Relaxed surfaces of Lu2Co4Fe3B3 (P6/mmm)

Miller indices refer to the conventional cell with roughly a = 5.0 Å, c = 12.7 Å. A slab's termination, or an adsorbate's site, needn't be the most stable one. Unless it was free, the lattice is the bulk crystal's, which may come from another functional.

A (0001) slab (6 B, 8 Co, 6 Fe and 4 Lu atoms, net moment 18.1 μB), relaxed in r2SCAN with the first 9 atoms held:
24
Lattice="4.9896 0 0 -2.4948 4.3211 0 0 0 26.0754" pbc="T T F"
Lu 0 0 11.085
B 2.495 1.44 11.142
B 0 2.881 11.142
Co 2.495 0 12.585
Co -1.247 2.161 12.585
Co 1.247 2.161 12.585
Lu 0 0 14.031
B 2.495 1.44 14.031
B 0 2.881 14.031
Co 2.495 1.44 7.706
Co 0 2.881 7.706
Lu 0 0 7.777
Fe 2.495 0 9.578
Fe -1.247 2.161 9.578
Fe 1.247 2.161 9.578
Co 2.495 0 15.475
Co -1.247 2.161 15.475
Co 1.247 2.161 15.475
B 2.495 1.44 16.918
B 0 2.881 16.918
Lu 0 0 16.998
Fe 2.495 0 18.429
Fe -1.247 2.161 18.429
Fe 1.247 2.161 18.429

A (10-10) slab (18 B, 24 Co, 18 Fe and 12 Lu atoms, net moment 56.5 μB), relaxed in r2SCAN with the first 24 atoms held:
72
Lattice="4.9896 0 0 0 12.8213 0 0 0 26.7629" pbc="T T F"
Co 0 0 11.941
B 0 3.522 11.941
B 0 6.411 11.941
B 0 9.299 11.941
Fe 1.247 1.986 12.661
Fe 3.742 1.986 12.661
Co 1.247 4.965 12.661
Co 3.742 4.965 12.661
Co 1.247 7.856 12.661
Co 3.742 7.856 12.661
Fe 1.247 10.835 12.661
Fe 3.742 10.835 12.661
Co 2.495 0 13.381
B 2.495 3.522 13.381
B 2.495 6.411 13.381
B 2.495 9.299 13.381
Lu 0 0 14.822
Fe 2.495 1.986 14.822
Lu 0 3.465 14.822
Co 2.495 4.965 14.822
Lu 0 6.411 14.822
Co 2.495 7.856 14.822
Lu 0 9.356 14.822
Fe 2.495 10.835 14.822
Co 2.495 0 7.782
B 2.495 3.535 7.847
B 2.495 9.287 7.847
B 2.495 6.411 8.086
Fe 1.25 2.028 8.307
Fe 3.739 2.028 8.307
Co 1.262 4.938 8.338
Co 3.728 4.938 8.338
Co 1.262 7.883 8.338
Co 3.728 7.883 8.338
Fe 1.25 10.793 8.307
Fe 3.739 10.793 8.307
Co 0 0 8.934
B 0 6.411 9.021
B 0 3.514 9.053
B 0 9.307 9.053
Lu 2.495 0 10.451
Fe 0 1.957 10.477
Lu 2.495 3.454 10.515
Co 0 4.982 10.485
Co 0 7.839 10.485
Lu 2.495 9.367 10.515
Fe 0 10.865 10.477
Lu 2.495 6.411 10.601
Co 2.495 0 16.221
B 2.495 3.525 16.276
B 2.495 6.411 16.282
B 2.495 9.296 16.276
Fe 1.239 1.999 16.971
Fe 3.751 1.999 16.971
Co 1.241 4.945 16.997
Co 3.749 4.945 16.997
Co 1.241 7.876 16.997
Co 3.749 7.876 16.997
Fe 1.239 10.823 16.971
Fe 3.751 10.823 16.971
Co 0 0 17.629
B 0 3.515 17.876
B 0 6.411 17.855
B 0 9.306 17.876
Lu 2.495 0 18.987
Lu 2.495 6.411 18.97
Fe 0 1.81 19.099
Lu 2.495 3.399 19.054
Lu 2.495 9.423 19.054
Fe 0 11.012 19.099
Co 0 4.978 19.208
Co 0 7.844 19.208

A (10-12) slab (18 B, 24 Co, 18 Fe and 12 Lu atoms, net moment 56.5 μB), relaxed in r2SCAN:
72
Lattice="4.9896 0 0 0 15.462 0 0 0 25.6989" pbc="T T F"
Lu 0 2.69 7.728
B 2.495 6.141 8.17
Fe 0 11.42 8.242
Co 0 13.926 8.16
Co 1.289 7.831 8.427
Co 3.7 7.831 8.427
B 0 9.28 8.493
Fe 1.282 0.436 8.607
Fe 3.708 0.436 8.607
B 2.495 2.218 8.638
Co 2.495 4.262 8.56
Lu 0 5.342 9.249
Lu 2.495 13.118 9.267
B 2.495 8.488 9.807
Fe 1.277 10.159 9.851
Fe 3.713 10.159 9.851
B 0 1.314 10.052
Co 2.495 6.495 10.13
Co 1.245 2.898 10.206
Co 3.744 2.898 10.206
Fe 0 14.675 10.348
Co 0 12.207 10.438
B 2.495 4.511 10.481
Lu 0 7.765 10.957
Lu 2.495 0.464 11.18
B 0 3.716 11.628
Co 2.495 11.45 11.605
Fe 2.495 9.035 11.801
Co 1.247 5.313 11.896
Co 3.742 5.313 11.896
Co 0 1.722 12.04
B 2.495 6.927 12.118
Fe 1.248 13.481 12.136
Fe 3.742 13.481 12.136
B 0 15.16 12.401
Lu 2.495 2.901 12.849
Lu 0 10.632 12.849
B 0 6.103 13.298
Fe 1.248 7.782 13.563
Fe 3.742 7.782 13.563
B 2.495 14.336 13.581
Co 0 4.079 13.659
Co 1.247 0.489 13.803
Co 3.742 0.489 13.803
Fe 2.495 12.228 13.898
B 0 2.085 14.071
Co 2.495 9.813 14.093
Lu 2.495 5.337 14.519
Lu 0 13.498 14.742
B 2.495 1.29 15.218
Co 0 9.057 15.261
Fe 0 6.589 15.351
Co 1.245 2.904 15.493
Co 3.744 2.904 15.493
B 0 4.487 15.647
Co 2.495 14.769 15.569
Fe 1.277 11.104 15.848
Fe 3.713 11.104 15.848
B 2.495 12.775 15.891
Lu 0 0.46 16.45
Lu 2.495 8.145 16.432
Co 2.495 1.539 17.139
B 2.495 3.583 17.061
Fe 1.282 5.365 17.092
Fe 3.708 5.365 17.092
B 0 11.983 17.206
Co 1.289 13.432 17.271
Co 3.7 13.432 17.271
Co 0 7.338 17.539
Fe 0 9.843 17.456
B 2.495 15.123 17.529
Lu 0 3.111 17.97

A (10-11) slab (18 B, 24 Co, 18 Fe and 12 Lu atoms, net moment 54.2 μB), relaxed in r2SCAN with the first 24 atoms held:
72
Lattice="4.9896 0 0 2.4948 13.5299 0 0 0 27.0819" pbc="T T F"
Lu 2.495 4.695 11.715
B 4.99 1.498 12.157
Co 4.99 6.065 12.177
Fe 3.742 13.342 12.349
Fe 6.237 13.342 12.349
Co 4.99 11.23 12.397
Lu 2.495 7.486 12.655
B 4.99 4.235 13.08
Fe 4.99 8.888 13.128
Co 1.247 2.635 13.3
Co 3.742 2.635 13.3
B 2.495 1.038 13.522
Lu 2.495 10.77 13.762
B 4.99 6.972 14.002
Co 1.247 5.375 14.224
Co 3.742 5.375 14.224
B 2.495 3.775 14.445
Fe 4.99 12.652 14.396
Lu 4.99 0.524 14.869
Co 4.99 10.31 15.127
Fe 3.742 8.198 15.175
Fe 6.237 8.198 15.175
Co 2.495 1.945 15.348
B 2.495 6.512 15.367
Lu 4.99 5.757 7.768
Co 2.495 7.471 8.057
Fe 1.252 1.275 8.269
Fe 3.738 1.275 8.269
B 2.495 2.833 8.263
Lu 4.99 8.812 8.59
Co 2.495 12.617 8.554
B 2.495 5.674 8.805
Fe 2.495 10.307 9.023
Co 1.284 4.009 9.223
Co 3.705 4.009 9.223
B 4.99 2.461 9.447
Lu 4.99 12.218 9.671
B 2.495 8.368 9.786
Co 1.244 6.72 10.101
Co 3.746 6.72 10.101
Fe 4.99 0.524 10.296
B 4.99 5.167 10.368
Lu 2.495 1.881 10.819
Co 2.495 11.686 11.04
Fe 3.735 9.576 11.059
Fe 6.244 9.576 11.059
B 4.99 7.887 11.237
Co 4.99 3.343 11.26
Lu 4.99 3.324 15.796
B 2.495 0.11 16.256
Co 2.495 4.676 16.28
Co 2.495 9.86 16.503
Fe 3.74 11.947 16.454
Fe 6.239 11.947 16.454
Lu 4.99 6.116 16.718
B 2.495 2.845 17.144
Fe 2.495 7.463 17.237
Co 1.263 1.307 17.414
Co 3.727 1.307 17.414
B 2.495 13.191 17.659
Lu 4.99 9.349 17.863
B 2.495 5.529 18.114
Co 1.236 3.934 18.318
Co 3.753 3.934 18.318
B 4.99 2.393 18.452
Fe 2.495 11.341 18.544
Co 2.495 8.971 18.93
Lu 4.99 12.885 18.863
B 4.99 5.186 19.148
Fe 3.752 6.767 19.253
Fe 6.227 6.767 19.253
Co 4.99 0.548 19.393

A (10-13) slab (24 B, 32 Co, 24 Fe and 16 Lu atoms, net moment 69.4 μB), relaxed in r2SCAN with the first 37 atoms held:
96
Lattice="4.9896 0 0 2.4948 18.2327 0 0 0 27.0233" pbc="T T F"
Co 4.99 0.419 11.257
B 4.99 2.46 11.272
Lu 4.99 6.579 11.341
Co 1.247 3.989 11.794
Co 3.742 3.989 11.794
Co 4.99 11.064 11.779
Fe 4.99 13.485 12.178
Lu 2.495 1.436 12.285
B 2.495 5.515 12.313
B 4.99 15.589 12.257
Fe 2.495 7.62 12.393
Co 2.495 10.04 12.792
Co 3.742 17.116 12.777
Co 6.237 17.116 12.777
Lu 2.495 14.525 13.23
B 4.99 0.412 13.298
Co 4.99 2.452 13.313
B 4.99 4.491 13.326
Fe 3.742 11.949 13.697
Fe 6.237 11.949 13.697
Lu 4.99 9.016 13.805
Fe 1.247 6.083 13.912
Fe 3.742 6.083 13.912
B 4.99 13.541 14.283
Co 4.99 15.58 14.296
B 4.99 17.62 14.311
Lu 2.495 3.507 14.379
Co 1.247 0.916 14.833
Co 3.742 0.916 14.833
Co 2.495 7.992 14.817
Fe 2.495 10.412 15.217
B 2.495 12.517 15.296
Lu 2.495 16.596 15.324
B 4.99 2.443 15.352
Fe 4.99 4.547 15.431
Co 3.742 14.043 15.815
Co 6.237 14.043 15.815
Fe 1.284 0.08 7.724
Fe 3.705 0.08 7.724
Fe 3.737 12.288 7.896
Fe 6.242 12.288 7.896
Lu 4.99 15.276 7.879
B 2.495 1.659 8.2
Lu 2.495 9.412 8.222
B 2.495 5.66 8.299
Co 2.495 3.695 8.412
Co 1.199 7.064 8.883
Co 3.79 7.064 8.883
Co 2.495 14.075 8.861
Fe 2.495 16.556 9.034
Lu 4.99 4.348 9.13
B 4.99 8.673 9.096
B 4.99 0.422 9.276
Fe 4.99 10.719 9.308
Co 1.248 1.931 9.723
Co 3.741 1.931 9.723
Co 4.99 13.111 9.762
Lu 4.99 17.585 10.208
B 2.495 3.489 10.295
Co 2.495 5.51 10.299
B 2.495 7.588 10.294
Fe 3.737 15.035 10.65
Fe 6.242 15.035 10.65
Fe 3.75 9.18 10.821
Fe 6.229 9.18 10.821
Lu 2.495 12.036 10.757
B 2.495 16.625 11.213
Co 4.99 6.978 15.795
B 2.495 1.419 16.323
Lu 4.99 11.504 16.265
B 4.99 15.56 16.295
Co 4.99 17.635 16.363
Lu 2.495 5.939 16.788
Fe 1.241 8.858 16.778
Fe 3.748 8.858 16.778
Fe 1.249 2.985 16.953
Fe 3.741 2.985 16.953
B 2.495 10.451 17.307
Co 2.495 12.504 17.314
B 2.495 14.522 17.299
Lu 4.99 0.354 17.67
Co 4.99 4.851 17.882
Co 3.777 16.064 17.856
Co 6.202 16.064 17.856
Fe 4.99 7.251 18.134
Fe 2.495 1.425 18.383
B 4.99 17.593 18.38
Lu 4.99 13.646 18.531
B 4.99 9.293 18.572
Co 2.495 4.021 18.656
Co 3.789 10.909 18.722
Co 6.19 10.909 18.722
Co 2.495 14.236 19.177
B 2.495 16.173 19.188
Lu 2.495 8.662 19.298
B 2.495 12.29 19.31
